Relaxed crystal structures

Sr3Mg4ON4 (R-3m), relaxed in r2SCAN:
{"group": "R-3m", "cell": {"a": 3.618, "c": 47.016}, "sites": [["Sr", "6c", 0, 0, 0.3651], ["Sr", "3b", 0, 0, 0.5], ["Mg", "6c", 0, 0, 0.0817], ["Mg", "6c", 0, 0, 0.2165], ["N", "6c", 0, 0, 0.2637], ["N", "6c", 0, 0, 0.1288], ["O", "3a", 0, 0, 0]]}

Sr2LaN2Cl (P-3m1), relaxed in r2SCAN:
{"group": "P-3m1", "cell": {"a": 3.828, "c": 10.113}, "sites": [["La", "1a", 0, 0, 0], ["N", "2d", "1/3", "2/3", 0.1489], ["Sr", "2d", "1/3", "2/3", 0.7171], ["Cl", "1b", 0, 0, 0.5]]}

Sr5Ca2Mg4O5N4 (R3m), relaxed in r2SCAN:
{"group": "R3m", "cell": {"a": 3.583, "c": 81.336}, "sites": [["Ca", "3a", 0, 0, 0], ["Ca", "3a", 0, 0, 0.8148], ["Sr", "3a", 0, 0, 0.0761], ["Sr", "3a", 0, 0, 0.4464], ["Sr", "3a", 0, 0, 0.1832], ["Sr", "3a", 0, 0, 0.5535], ["Sr", "3a", 0, 0, 0.9239], ["Mg", "3a", 0, 0, 0.3599], ["Mg", "3a", 0, 0, 0.7138], ["Mg", "3a", 0, 0, 0.2862], ["Mg", "3a", 0, 0, 0.6401], ["N", "3a", 0, 0, 0.6864], ["N", "3a", 0, 0, 0.3874], ["N", "3a", 0, 0, 0.6126], ["N", "3a", 0, 0, 0.3136], ["O", "3a", 0, 0, 0.7612], ["O", "3a", 0, 0, 0.1316], ["O", "3a", 0, 0, 0.498], ["O", "3a", 0, 0, 0.8684], ["O", "3a", 0, 0, 0.2388]]}

Sr6CaMg4O5N4 (R-3m), relaxed in r2SCAN:
{"group": "R-3m", "cell": {"a": 3.609, "c": 81.974}, "sites": [["Sr", "6c", 0, 0, 0.0752], ["Sr", "6c", 0, 0, 0.185], ["Sr", "6c", 0, 0, 0.4451], ["Ca", "3a", 0, 0, 0], ["Mg", "6c", 0, 0, 0.2868], ["Mg", "6c", 0, 0, 0.3596], ["O", "3b", 0, 0, 0.5], ["O", "6c", 0, 0, 0.1301], ["O", "6c", 0, 0, 0.2399], ["N", "6c", 0, 0, 0.3138], ["N", "6c", 0, 0, 0.3868]]}

Li2Sr3Al2ON4 (P21/c), relaxed in r2SCAN:
{"group": "P2_1/c", "cell": {"a": 15.088, "b": 7.213, "c": 6.009, "beta": 97.32}, "sites": [["Sr", "4e", -0.0175, 0.1331, 0.2537], ["Sr", "4e", 0.3902, 0.1259, 0.3865], ["Sr", "4e", 0.4059, 0.6261, 0.3807], ["Al", "4e", 0.1551, 0.1438, 0.9908], ["Li", "4e", 0.1531, 0.5598, 0.9453], ["Al", "4e", 0.2405, 0.644, 0.6479], ["Li", "4e", 0.2479, 0.0884, 0.6916], ["N", "4e", 0.1156, 0.1524, 0.6585], ["N", "4e", 0.1157, 0.5881, 0.614], ["N", "4e", 0.2814, 0.6505, 0.9813], ["N", "4e", 0.2815, 0.0934, 0.0274], ["O", "4e", 0.497, 0.1272, 0.7489]]}

Sr2Al2C2O (R-3m), relaxed in r2SCAN:
{"group": "R-3m", "cell": {"a": 3.55, "c": 28.786}, "sites": [["Sr", "6c", 0, 0, 0.386], ["Al", "6c", 0, 0, 0.1379], ["C", "6c", 0, 0, 0.212], ["O", "3a", 0, 0, 0]]}

Sr3Mg4ON4 (P2/m), relaxed in r2SCAN:
{"group": "P2/m", "cell": {"a": 6.323, "b": 3.572, "c": 8.408, "beta": 111.11}, "sites": [["Sr", "1a", 0, 0, 0], ["Sr", "2n", 0.1855, 0.5, 0.4133], ["Mg", "2m", 0.4998, 0, 0.2605], ["Mg", "2n", 0.6966, 0.5, 0.128], ["N", "2n", 0.3467, 0.5, 0.1388], ["N", "2m", 0.8429, 0, 0.2609], ["O", "1g", 0.5, 0, 0.5]]}

Sr3Mg4ON4 (C2/m), relaxed in r2SCAN:
{"group": "C2/m", "cell": {"a": 14.016, "b": 3.608, "c": 14.6, "beta": 103.66}, "sites": [["Sr", "4i", 0.7736, 0, 0.8996], ["Sr", "4i", 0.6749, 0, 0.2962], ["Sr", "4i", 0.8762, 0, 0.5045], ["Mg", "4i", 0.9084, 0, 0.1059], ["Mg", "4i", 0.6357, 0, 0.6924], ["Mg", "4i", 0.5429, 0, 0.0909], ["Mg", "4i", 0.0048, 0, 0.7126], ["N", "4i", 0.3837, 0, 0.0231], ["N", "4i", 0.163, 0, 0.7759], ["N", "4i", 0.0667, 0, 0.1728], ["N", "4i", 0.4801, 0, 0.6304], ["O", "4i", 0.2725, 0, 0.4005]]}
